Relaxed structures from a DFT study of interstitial O near the interface of amorphous Al2O3 on amorphous InGa3Zn2O8

They can include metastable forms and reference structures, such as a clean host or a free molecule. Learned potentials proposed many of the starting structures, and made any amorphous part.

A periodic cell (Al52Ga30In10O158Zn20), relaxed in r2SCAN:
270
Lattice="11 0 0 0 11 0 0 0 25.3497" pbc="T T T"
Ga 8.387 3.867 0.179
O 7.854 9.383 0.237
O 0.378 9.915 0.324
In 2.534 3.825 0.433
Zn 7.287 0.284 0.522
O 5.552 7.144 0.648
Zn 3.681 0.628 0.699
Ga 5.532 5.173 0.909
Ga 9.626 9.135 0.894
O 8.993 5.494 0.978
Ga 3.492 7.291 1.002
O 5.825 3.158 1.195
O 3.681 5.405 1.167
In 0.02 6.188 1.19
O 1.563 7.692 1.202
O 3.086 2.246 1.706
O 8.998 2.923 1.663
Zn 10.923 2.894 1.71
O 0.403 1.03 1.801
O 3.385 10.047 1.758
Zn 1.538 9.598 1.944
O 9.077 10.532 2.132
O 6.293 0.39 2.174
O 0.774 4.502 2.336
O 9.903 7.807 2.29
Zn 8.322 6.476 2.5
Ga 6.048 2.121 2.675
O 6.029 5.447 2.718
O 3.964 7.743 2.82
O 7.194 7.979 2.792
Ga 10.405 0.282 3.153
Zn 8.552 3.884 3.231
Ga 5.656 7.196 3.304
In 7.335 9.931 3.268
Ga 2.976 1.967 3.505
Ga 3.946 9.849 3.497
O 0.454 9.751 3.644
Zn 4.72 4.533 3.807
O 7.402 2.476 3.904
O 0.965 6.768 3.941
O 4.74 2.538 3.961
Ga 10.646 8.035 3.979
O 2.865 0.285 4.128
Ga 1.315 4.879 4.055
O 8.666 5.482 4.171
Zn 2.785 7.209 4.379
O 5.558 9.808 4.358
O 10.013 1.635 4.457
O 1.811 2.955 4.495
O 3.128 5.282 4.663
O 8.591 10.461 4.876
Ga 8.237 1.263 4.984
O 3.207 8.903 5.111
O 5.638 7.229 5.196
Zn 1.724 10.205 5.199
O 5.88 4.505 5.406
Zn 0.118 2.69 5.555
O 9.883 7.873 5.622
O 0.53 4.633 5.769
Ga 5.641 2.753 5.93
In 7.537 5.735 5.938
Ga 5.023 8.939 6.019
O 6.898 1.333 6.228
Zn 4.707 6.001 6.388
O 3.929 2.379 6.641
In 2.452 3.883 6.556
Zn 10.719 6.224 6.614
In 9.072 9.465 6.715
O 0.544 10.223 6.673
O 4.792 10.549 7.024
O 6.986 9.099 7.131
O 9.087 5.467 7.246
O 0.914 2.409 7.359
O 1.282 7.023 7.478
Ga 6.602 10.926 7.518
Zn 1.513 0.555 7.724
O 6.097 3.305 7.75
O 3.601 5.154 7.691
O 6.285 6.087 7.659
O 4.247 8.095 7.683
Ga 0.82 8.715 7.84
O 8.574 0.132 8.086
Ga 4.484 1.994 8.394
O 10.074 8.838 8.51
Ga 3.906 9.862 8.57
Zn 2.906 6.757 8.7
O 3.148 0.762 8.827
Ga 5.449 4.786 8.882
In 6.097 7.814 8.865
O 2.069 9.531 8.859
O 6.027 1.025 8.954
In 7.543 2.54 9.055
Ga 0.23 2.734 9.1
Zn 8.764 5.296 9.111
O 9.512 3.258 9.411
O 0.149 0.873 9.605
O 4.402 3.304 9.698
O 1.508 3.928 9.731
Ga 9.465 10.983 9.747
O 5.347 9.569 9.777
O 7.081 4.489 9.874
O 4.724 6.312 9.876
O 7.774 7.297 9.958
Ga 9.461 7.957 10.048
O 10.182 6.286 10.141
Zn 1.882 0.098 10.299
O 8.155 1.083 10.631
Zn 6.095 0.08 10.717
O 2.163 6.945 10.671
Ga 2.968 3.34 10.793
O 9.723 9.563 11.015
In 0.736 5.424 11.128
Zn 7.409 5.882 11.427
O 2.887 9.879 11.352
O 2.367 1.743 11.505
Ga 4.255 6.394 11.677
In 9.165 2.582 11.751
Ga 2.152 8.352 11.928
O 0.022 3.518 11.972
O 3.401 4.677 12.032
O 5.252 1.043 12.136
O 8.369 4.453 12.273
O 5.976 6.826 12.331
Zn 3.607 0.19 12.572
Ga 1.056 1.573 12.835
O 10.279 1.093 12.878
O 8.501 7.838 12.934
Ga 9.791 9.129 12.884
O 3.461 7.518 12.983
O 0.588 8.353 12.999
O 0.601 5.668 13.254
Ga 6.177 1.895 13.437
Ga 6.753 8.161 13.448
O 1.929 0.096 13.557
O 6 3.712 13.638
O 8.02 2.116 13.696
Al 0.069 4.076 13.69
Zn 4.117 4.176 13.729
O 6.574 9.985 13.73
Al 7.86 4.082 13.903
O 1.291 2.872 14.089
Al 0.709 7.07 14.263
O 9.742 10.037 14.485
Ga 9.461 0.942 14.646
O 9.59 4.016 14.645
O 7.526 5.596 14.829
Al 3.761 7.513 14.805
O 4.223 5.713 15.009
O 5.53 1.353 15.127
O 5.803 7.603 15.055
O 3.393 9.32 15.091
Al 2.029 10.489 15.177
O 2.107 6.796 15.252
Al 6.503 10.817 15.262
O 10.371 7.283 15.354
O 3.326 3.436 15.496
Al 5.896 5.794 15.624
Al 8.81 6.498 15.742
O 8.075 0.362 15.92
O 10.588 1.894 15.94
Al 1.505 2.526 15.858
Al 2.59 5.143 15.883
Al 9.996 8.993 15.978
O 2.35 0.973 16.062
O 0.905 4.29 16.148
O 8.315 8.213 16.115
O 0.725 9.659 16.073
Al 4.821 2.698 16.17
Al 9.901 3.574 16.424
O 5.867 4.122 16.47
O 5.788 9.806 16.492
Al 6.632 8.217 16.723
Al 4.122 9.381 16.723
O 8.171 2.873 16.957
O 9.059 5.19 16.952
O 4.131 7.668 17.001
O 6.732 6.378 17.185
Al 7.387 4.423 17.362
Al 8.052 1.21 17.481
O 2.743 5.33 17.625
O 4.407 1.961 17.679
O 2.981 10.21 17.661
O 1.649 2.539 17.824
Al 1.231 9.625 17.799
Al 2.786 1.038 17.936
O 10.294 9.114 18.127
O 10.4 3.468 18.238
Al 1.284 4.362 18.229
Al 2.99 6.997 18.162
O 6.628 0.616 18.341
O 1.518 7.963 18.259
O 9.456 0.818 18.494
O 6.938 8.552 18.455
O 0.992 0.206 18.613
Al 0.027 1.81 18.558
O 0.223 5.749 18.58
Al 7.352 6.854 18.927
Al 9.573 5.07 18.958
Al 10.859 7.442 18.968
O 7.607 4.786 19.086
O 9.095 6.877 19.102
Al 5.244 1.56 19.223
Al 6.488 10.07 19.386
Al 9.57 10.253 19.356
O 3.513 0.938 19.689
O 4.84 9.359 19.671
O 3.591 6.823 19.794
O 1.984 4.266 20.029
O 6.082 2.915 20.131
O 6.089 6.463 20.116
O 8.073 10.063 20.23
O 0.568 1.896 20.279
Al 1.087 0.157 20.498
Al 6.264 4.709 20.512
O 5.842 0.467 20.645
O 2.203 9.745 20.597
O 9.897 4.72 20.686
O 0.29 7.503 20.694
Al 5.023 7.841 20.662
Al 3.878 10.465 20.685
Al 3.05 5.491 20.792
O 10.539 10.335 20.801
Al 1.432 3.057 21.21
O 4.479 4.594 21.368
Al 6.694 1.827 21.474
Al 0.165 5.828 21.546
Al 1.844 8.149 21.536
O 6.354 8.608 21.658
O 1.927 6.254 21.921
O 3.701 8.231 21.899
Al 7.738 9.572 21.899
O 8.377 2.336 21.952
O 7.307 4.87 22.026
Al 8.985 4.19 22.128
O 2.797 2.455 22.24
O 1.126 0.395 22.302
O 0.552 3.989 22.387
O 4.025 10.942 22.491
Al 4.242 3.394 22.648
Al 10.746 10.174 22.611
O 9.218 9.05 22.738
O 5.733 2.451 22.841
O 9.917 6.02 22.812
O 7.251 0.098 22.875
Al 2.598 0.842 23.049
O 0.943 8.832 23.05
Al 6.679 5.769 23.424
O 5.101 6.377 23.379
Al 8.6 1.389 23.465
Al 4.313 7.899 23.488
Al 5.505 10.779 23.476
Al 9.352 7.466 23.561
O 10.077 0.472 23.914
O 9.372 3.701 23.909
Al 0.132 3.972 24.057
O 7.675 7.109 24.055
O 5.472 9.142 24.16
O 4.131 3.456 24.422
O 2.991 8.001 24.649
O 2.23 0.597 24.725
Al 5.8 2.606 24.748
O 6.705 4.558 24.792
Al 1.186 8.403 24.786
O 5.297 0.817 24.913
O 7.633 1.963 24.854
O 1.025 5.157 24.987
O 10.376 7.754 24.991
O 0.602 2.61 25.111
Al 6.655 8.18 25.074
Al 0.513 0.76 25.268

A periodic cell (Al104Ga60In20O317Zn40, charge +2, net moment 2 μB), relaxed in HSE06:
541
Lattice="11 11 0 -11 11 0 0 0 25.3497" pbc="T T T"
Ga -2.618 3.916 0.232
O -3.111 9.376 0.218
O 7.826 9.367 0.204
Ga -2.659 14.863 0.204
O 0.281 9.899 0.283
O 0.235 20.916 0.25
In 2.526 3.92 0.384
In 2.552 14.901 0.383
Zn 7.4 11.28 0.645
Zn -7.406 11.722 0.642
O 5.612 7.187 0.715
Zn -3.432 11.312 0.709
Zn 3.591 11.688 0.659
O -5.132 7.179 0.919
Ga -1.408 9.084 0.929
Ga -5.452 16.237 0.939
Ga 5.568 16.242 0.936
Ga -1.457 20.105 0.898
Ga 3.436 7.331 0.976
Ga 3.221 18.309 1.015
O 3.69 5.464 1.135
O 3.701 16.502 1.071
In -0.122 17.164 1.134
O -2.041 5.467 1.168
In -0.026 6.193 1.24
O 1.516 7.719 1.185
O -5.209 14.185 1.191
O 5.768 14.166 1.191
O -2.119 16.429 1.187
O 1.387 18.686 1.18
O -2.002 2.833 1.606
Zn -0.053 2.89 1.637
O -1.99 13.82 1.59
Zn -0.039 13.871 1.639
O 0.335 0.974 1.721
O 3.279 10.135 1.741
O -7.743 10.177 1.734
O -8.076 13.32 1.651
O 2.95 13.316 1.672
O 0.349 11.985 1.754
Zn 1.436 9.702 1.896
Zn -9.611 10.035 1.856
O 8.953 10.532 2.139
O -2.017 10.534 2.159
O 6.253 11.35 2.211
O -4.687 11.365 2.196
O 0.741 4.489 2.346
O -1.13 7.8 2.332
O 0.687 15.523 2.334
O -1.169 18.784 2.28
Ga -4.943 13.103 2.61
Ga 6.041 13.103 2.619
O -7.102 7.839 2.676
O 3.926 7.825 2.747
O -5.007 5.446 2.788
Zn -2.687 6.395 2.794
O -5.023 16.498 2.79
Zn -2.73 17.429 2.769
Ga -5.371 7.276 3.068
O 7.232 8.007 3.1
Ga -0.721 11.393 3.147
Ga 10.217 11.433 3.126
Zn -2.295 14.705 3.223
Zn -2.294 3.644 3.292
Ga 5.603 7.28 3.301
O -3.719 7.972 3.274
Ga -7.194 9.902 3.445
Ga 3.864 9.881 3.442
Ga -8.228 13.023 3.43
In -3.725 9.995 3.478
In 7.288 10.014 3.477
Ga 2.838 12.997 3.453
O 0.369 9.85 3.61
O 0.346 20.914 3.576
O -6.384 13.495 3.814
Zn -6.305 15.555 3.843
Ga -0.293 19.172 3.835
O 0.92 6.738 3.906
O -3.717 13.523 3.928
O 4.648 13.533 3.87
Ga -0.307 8.095 3.969
O 7.266 13.439 3.957
Zn 4.81 15.574 3.955
Ga 1.298 15.759 4.028
Ga 1.24 4.831 4.086
O 2.881 11.344 4.146
O -8.206 11.369 4.128
O 0.957 17.788 4.051
O -1.02 1.878 4.28
O -2.286 5.209 4.326
Zn 2.776 7.149 4.263
O -1.017 12.849 4.314
O -2.334 16.244 4.341
Zn 2.915 18.121 4.276
O -5.619 9.808 4.372
O 5.425 9.757 4.386
O 1.751 2.975 4.578
O 1.736 13.914 4.569
O 3.079 16.163 4.624
O 3.078 5.234 4.662
O -5.985 7.201 5.012
O -8.077 8.936 4.983
O 2.974 8.902 5.022
O -2.408 10.716 4.951
O 8.642 10.683 4.955
O 5.183 7.207 5.139
Zn -9.44 10.333 5.141
Zn 1.617 10.313 5.12
Ga 8.291 12.518 5.231
Ga -2.735 12.564 5.201
Ga -5.664 13.376 5.544
O -0.98 19.053 5.531
Ga 5.482 13.428 5.569
O -5.291 15.193 5.589
O -0.928 8.061 5.673
O 5.901 15.237 5.663
O 0.531 4.712 5.846
Zn -0.268 13.889 5.832
O 0.523 15.702 5.775
Zn -0.32 2.936 5.891
Ga -6.404 8.843 5.906
Ga 4.643 8.837 5.938
Zn 0.307 17.617 5.995
O 6.643 12.13 6.138
O -4.391 12.188 6.098
In -3.395 15.843 6.051
In -3.188 4.964 6.218
Zn 4.768 5.89 6.409
Zn 4.839 16.928 6.4
O -2.247 2.835 6.528
In 2.426 3.867 6.529
O -2.311 13.979 6.507
In 2.462 14.856 6.506
Zn -0.245 6.347 6.612
In -1.87 9.613 6.684
In 9.169 9.589 6.715
O 0.639 10.315 6.733
O 4.028 13.406 6.73
O -7.045 13.378 6.755
O 0.575 21.263 6.758
O -6.457 10.423 6.968
O 4.571 10.398 6.994
O 7.148 9.146 7.242
O -3.863 9.196 7.254
Ga -4.695 10.816 7.345
Ga 6.337 10.782 7.413
O 0.942 2.486 7.472
O -1.806 5.721 7.47
O 0.932 13.514 7.459
O -4.554 16.912 7.537
O -1.634 16.95 7.479
O 1.422 18.087 7.457
O -4.671 6.031 7.635
O 1.297 7.081 7.562
O 3.656 5.083 7.746
O -6.735 8.03 7.73
Zn 1.537 11.659 7.744
O 3.658 16.087 7.699
O 4.294 7.982 7.752
Ga 0.867 8.79 7.829
Zn -9.533 11.62 7.791
Ga 0.87 19.735 7.873
O -2.084 11.334 8.002
O -0.846 16.215 8
O 8.884 11.23 8.141
Ga 4.452 12.903 8.441
O -0.897 19.679 8.44
Ga -6.575 12.872 8.455
In -2.961 13.2 8.514
In 8.05 13.217 8.515
O -0.884 8.989 8.558
Ga -7.122 9.745 8.641
Zn 2.893 6.713 8.698
Ga 3.902 9.737 8.655
O -4.875 12.146 8.685
O 6.134 12.157 8.707
Zn 2.949 17.692 8.72
In -4.778 7.819 8.774
In 6.223 7.783 8.758
O -7.859 11.677 8.875
O 3.161 11.703 8.858
Ga -5.54 15.789 8.931
Ga 5.451 15.826 8.915
O -3.872 4.003 9.04
O -8.926 9.448 8.989
O 2.111 9.423 8.977
O -3.857 14.977 9.139
Ga 0.374 2.757 9.251
Zn -2.198 5.162 9.254
Ga 0.377 13.701 9.266
O -1.347 3.231 9.563
O -5.513 9.663 9.622
O 5.528 9.684 9.601
O -1.359 14.127 9.631
O -6.511 14.267 9.634
O 4.48 14.291 9.631
O 0.273 0.875 9.721
Ga -1.352 10.845 9.691
O 0.294 11.828 9.681
O 1.627 3.961 9.862
O -6.146 6.292 9.938
O 4.957 6.271 9.919
Ga 9.59 10.985 9.866
O 1.602 14.92 9.885
O -3.155 7.237 9.951
Ga -1.454 7.909 9.973
O -3.208 18.229 9.976
Ga -1.501 18.869 9.966
Zn -2.39 15.865 10.104
O -0.782 6.262 10.308
Zn -9.045 11.029 10.384
Zn 1.986 11.024 10.36
O -0.909 17.199 10.421
O -2.749 11.899 10.528
Zn -4.689 11.19 10.57
Zn 6.291 11.254 10.573
O 8.213 12.049 10.597
O 2.347 6.881 10.749
O 2.144 17.89 10.65
Ga 3.099 3.328 10.838
Ga 3.103 14.316 10.845
O -1.194 9.461 11.033
O -1.218 20.465 10.982
In 0.808 5.403 11.241
In 0.776 16.375 11.236
O -7.994 9.789 11.375
O 3.04 9.799 11.371
O -8.547 12.737 11.514
O 2.45 12.719 11.516
In -1.83 2.637 11.709
Ga 4.265 6.436 11.683
In -1.772 13.373 11.743
Ga 4.402 17.37 11.745
Zn -3.205 6.319 11.769
Zn -3.349 17.469 11.873
Ga 2.195 19.28 11.911
O 3.568 4.661 12.028
Ga 2.21 8.336 11.994
O -5.665 12.016 12.048
O 3.561 15.651 12.041
O -0.002 3.571 12.084
O 5.334 12.057 12.064
O -0.081 14.533 12.088
O -2.823 15.551 12.052
O -2.801 4.479 12.154
O -4.959 6.948 12.383
O 5.906 7.09 12.368
Zn -7.3 11.143 12.559
Zn 3.756 11.114 12.587
O -0.703 1.067 12.805
Ga 1.079 1.533 12.8
Ga 1.144 12.467 12.846
Ga -1.156 9.097 12.885
O -0.632 11.964 12.883
Ga -1.162 20.124 12.862
O -2.521 7.844 12.974
O 0.619 8.321 13.015
O 3.474 18.447 12.994
O -2.606 18.959 12.973
O 0.598 19.306 12.97
O 3.435 7.474 13.081
O 0.72 5.651 13.326
O 0.685 16.622 13.312
Ga -4.8 12.873 13.385
Ga 6.206 12.864 13.433
Ga -4.278 8.249 13.546
O -9.024 11.055 13.514
O -2.944 13.107 13.537
Ga 6.624 8.352 13.556
O 2.049 11.014 13.555
O 8.049 13.123 13.632
O -4.964 14.687 13.631
O 6.009 14.676 13.686
Al -3.165 4.104 13.846
Zn 4.164 4.188 13.768
O -4.434 10.045 13.78
O 6.475 10.134 13.814
Al 0.144 15.041 13.848
Al -3.15 15.124 13.764
Zn 4.142 15.154 13.784
Al 0.168 4.073 13.864
O 1.373 2.786 14.046
O 1.373 13.776 14.041
Al 0.746 7.067 14.314
Al 0.712 18.059 14.273
O 9.722 10.044 14.446
O -1.286 9.995 14.487
O -1.454 4.053 14.605
Ga -1.507 11.901 14.638
Ga 9.449 11.96 14.584
O -1.483 15.01 14.569
O -3.487 16.646 14.734
O -3.499 5.614 14.81
Al -7.253 7.504 14.831
Al 3.75 7.512 14.896
O 4.229 5.721 15.042
O 4.211 16.716 15.03
O -5.213 7.62 15.101
O 5.789 7.643 15.119
O -7.591 9.311 15.087
Al -8.956 10.48 15.149
O -5.457 12.384 15.096
O 5.516 12.402 15.146
O 3.43 9.312 15.155
Al 2.073 10.47 15.208
O 2.107 6.817 15.349
O -0.643 7.276 15.341
Al -4.512 10.856 15.311
O 2.095 17.826 15.281
O -0.672 18.299 15.297
Al 6.463 10.892 15.377
O 3.337 3.445 15.498
O 3.307 14.453 15.523
Al -5.115 5.805 15.647
Al -5.089 16.812 15.617
Al -2.206 6.491 15.736
Al -2.232 17.523 15.728
Al 1.508 2.515 15.818
Al 1.517 13.531 15.826
O 0.827 15.3 15.849
O -0.436 1.921 15.873
O 0.857 4.297 15.874
Al 2.563 5.127 15.874
O -2.926 11.409 15.901
O 8.076 11.4 15.919
O -0.43 12.915 15.888
Al 2.537 16.149 15.859
Al -1.013 20.01 15.948
Al -1.004 8.975 15.986
O -8.662 11.962 16.047
O 0.72 20.657 16.031
O -2.691 8.209 16.112
O 0.722 9.654 16.057
O 2.332 11.977 16.067
O -2.693 19.248 16.106
Al -6.165 13.717 16.16
Al 4.81 13.729 16.193
Al -1.137 3.58 16.388
Al -1.14 14.584 16.37
O -5.218 9.812 16.518
O -5.117 15.14 16.454
O 5.852 15.145 16.5
O 5.78 9.818 16.566
Al -4.362 8.223 16.743
Al -6.884 9.36 16.728
Al 6.647 8.235 16.755
Al 4.123 9.357 16.805
O -1.951 5.196 16.949
O -1.952 16.197 16.903
O -2.834 2.895 16.968
O -6.902 7.649 17.008
O 4.104 7.638 17.034
O -2.83 13.885 16.965
O -4.264 6.385 17.191
O -4.227 17.387 17.155
Al -3.622 4.44 17.373
Al -3.609 15.434 17.354
Al -2.952 12.228 17.479
Al 8.056 12.235 17.486
O 2.653 5.29 17.62
O -8.03 10.204 17.639
O 2.639 16.314 17.603
O 2.943 10.216 17.656
O -6.592 12.96 17.653
O 4.383 12.968 17.682
O 1.638 2.575 17.765
Al 1.203 9.634 17.793
O 1.627 13.595 17.772
Al 1.216 20.633 17.761
Al -8.22 12.036 17.905
Al 2.759 12.048 17.927
Al 2.921 6.966 18.149
O -0.731 9.129 18.108
O -0.718 20.134 18.091
O -0.573 3.487 18.199
O -0.591 14.495 18.188
Al 2.938 17.982 18.152
O 1.486 18.973 18.238
O 1.477 7.968 18.252
O -4.372 11.627 18.334
O 6.627 11.645 18.338
Al 1.273 4.341 18.35
Al 1.282 15.351 18.361
Al 0.031 1.816 18.531
O 6.93 8.537 18.485
O -4.072 8.551 18.469
O -1.553 11.827 18.48
O 9.471 11.838 18.47
Al 0.007 12.826 18.527
O 0.213 5.743 18.611
O -9.997 11.22 18.578
O 0.978 11.236 18.579
O 0.217 16.746 18.602
Al -3.665 6.849 18.939
Al -1.441 16.077 18.947
Al -3.653 17.838 18.934
Al -1.447 5.076 18.96
Al -0.164 7.447 18.971
Al -0.154 18.456 18.955
O -3.408 4.796 19.096
O -1.919 6.88 19.091
O -3.398 15.805 19.072
O -1.907 17.88 19.072
Al -5.767 12.573 19.204
Al 5.219 12.57 19.22
Al -1.462 10.262 19.346
Al 9.564 10.271 19.325
Al -4.53 10.078 19.382
Al 6.467 10.075 19.394
O 4.794 9.378 19.611
O -6.172 9.364 19.681
O -7.499 11.951 19.657
O 3.478 11.951 19.677
O 3.554 6.801 19.768
O 3.546 17.809 19.78
O 1.977 4.252 20.072
O -4.947 6.462 20.109
O 6.053 6.452 20.091
O -4.941 13.929 20.122
O 6.027 13.934 20.149
O 1.99 15.256 20.075
O 0.583 1.902 20.242
O -2.955 10.074 20.234
O 8.069 10.119 20.204
O 0.561 12.919 20.238
Al -9.901 11.154 20.467
Al 1.067 11.172 20.47
Al -4.766 15.713 20.52
Al 6.234 15.72 20.535
Al 4.991 7.852 20.601
O -8.773 9.752 20.617
O 2.175 9.755 20.584
O -5.194 11.485 20.627
O 5.803 11.475 20.621
O -1.135 4.712 20.685
O 0.265 7.507 20.689
Al -6.004 7.845 20.661
Al -7.104 10.506 20.678
Al 3.853 10.474 20.663
O -1.131 15.712 20.668
O 0.279 18.517 20.675
O -0.449 21.327 20.75
Al 3.034 5.504 20.817
O -0.476 10.343 20.768
Al 3.027 16.515 20.835
Al 1.408 3.034 21.242
Al 1.395 14.043 21.24
O 4.457 4.606 21.388
O 4.461 15.649 21.44
Al 0.14 5.827 21.532
Al 1.809 8.16 21.526
O 6.332 8.644 21.548
Al -4.341 12.843 21.474
Al 6.655 12.828 21.477
Al 0.12 16.845 21.517
Al 1.821 19.152 21.543
O -4.678 8.587 21.671
O 1.895 6.265 21.918
O -7.317 8.14 21.927
O 3.679 8.221 21.859
Al -3.303 9.562 21.9
Al 7.698 9.606 21.859
O 1.867 17.25 21.93
O -3.741 4.902 22.048
O -2.663 13.343 21.979
O 8.326 13.367 21.965
O -3.727 15.879 22.023
Al -2.057 4.227 22.145
Al -2.035 15.226 22.143
O -8.217 13.434 22.244
O -9.902 11.407 22.266
O 1.086 11.42 22.265
O 2.767 13.459 22.254
O 0.525 3.994 22.389
O 0.48 14.975 22.382
O -6.984 10.917 22.497
O 3.994 10.943 22.47
Al -0.285 10.182 22.582
Al -6.782 14.388 22.649
Al -0.287 21.184 22.562
O -1.803 9.054 22.709
Al 4.221 14.385 22.655
O -1.146 17.047 22.746
O -1.824 20.076 22.688
O -1.106 6.025 22.786
O 7.193 11.117 22.834
O 5.703 13.445 22.846
O -5.287 13.467 22.84
O -3.804 11.082 22.87
O 0.908 8.841 23.037
Al -8.427 11.812 23.034
Al 2.56 11.828 23.03
O 0.889 19.836 23.037
O 5.082 6.412 23.424
Al -4.356 16.765 23.428
Al -4.338 5.778 23.473
Al -1.65 7.477 23.542
Al -6.721 7.926 23.542
Al 4.277 7.922 23.459
Al -5.525 10.783 23.541
Al 5.46 10.812 23.489
Al -2.482 12.339 23.452
Al 8.519 12.384 23.451
Al -1.698 18.491 23.501
O -5.897 6.426 23.648
O 10.021 11.494 23.837
O -1.684 3.769 23.933
O -0.974 11.471 23.873
O -1.676 14.794 23.944
O -3.316 7.116 24.03
O -3.356 18.116 24.009
Al 0.077 3.998 24.05
O 5.45 9.15 24.111
Al 0.089 14.938 24.053
O -5.548 9.14 24.22
O -6.898 14.487 24.409
O 4.114 14.468 24.414
O 2.959 8.021 24.629
O -8.868 11.564 24.686
O 2.156 11.553 24.686
O 2.921 19.055 24.674
O -4.287 4.57 24.837
Al 1.131 8.396 24.778
Al -5.239 13.602 24.751
Al 5.776 13.589 24.763
O -4.317 15.581 24.814
Al 1.078 19.42 24.788
O 5.204 11.84 24.907
O -5.819 11.873 24.895
O -3.407 12.925 24.863
O 7.583 12.913 24.863
O 0.968 5.161 25.011
O -0.646 7.708 24.991
Al 6.629 8.186 25.028
O 0.969 16.125 24.996
O -0.711 18.719 24.96
O 0.534 2.611 25.053
Al -4.31 8.178 25.082
O 0.563 13.577 25.064
Al 0.404 0.782 25.152
Al 0.443 11.741 25.218
